Relaxed structures from a DFT study of gaseous S(OMe)2; name: dimethoxosulfur

They can include metastable forms and fragments. An ion may have rearranged or come apart. Learned potentials proposed many of the starting structures.

The neutral form of S(OMe)2 (2 C, 6 H, 2 O and 1 S atoms, singlet), relaxed in ωB97X-D3(BJ):
11
pbc="F F F"
S 1.068 -0.158 0.94
C -0.494 -1.976 -0.027
O -0.378 -0.906 0.921
H 0.297 -2.712 0.134
H -0.434 -1.588 -1.046
H -1.472 -2.43 0.14
C 0.242 2.013 -0.196
O 1.009 0.814 -0.366
H 0.597 2.571 0.674
H -0.816 1.771 -0.07
H 0.382 2.6 -1.104

The cation of S(OMe)2 (2 C, 6 H, 2 O and 1 S atoms, charge +1, doublet), relaxed in ωB97X-D3(BJ):
11
pbc="F F F"
S -0.52 -0.699 0.992
C -0.219 -1.489 -1.538
O -0.326 -1.77 -0.086
H 0.731 -0.995 -1.722
H -0.258 -2.474 -1.992
H -1.069 -0.875 -1.834
C 0.324 1.74 1.302
O 0.31 0.513 0.471
H 0.667 1.487 2.305
H 1.034 2.388 0.797
H -0.675 2.173 1.304

The anion of S(OMe)2 (2 C, 6 H, 2 O and 1 S atoms, charge -1, doublet), relaxed in ωB97X-D3(BJ):
11
pbc="F F F"
S 0.324 0.419 1.11
C -1.858 -1.192 0.819
O -1.303 -0.265 1.694
H -1.099 -1.879 0.408
H -2.356 -0.712 -0.042
H -2.618 -1.793 1.345
C 1.785 1.07 -1.101
O 1.534 1.495 0.199
H 0.986 1.366 -1.804
H 1.879 -0.027 -1.164
H 2.725 1.518 -1.464
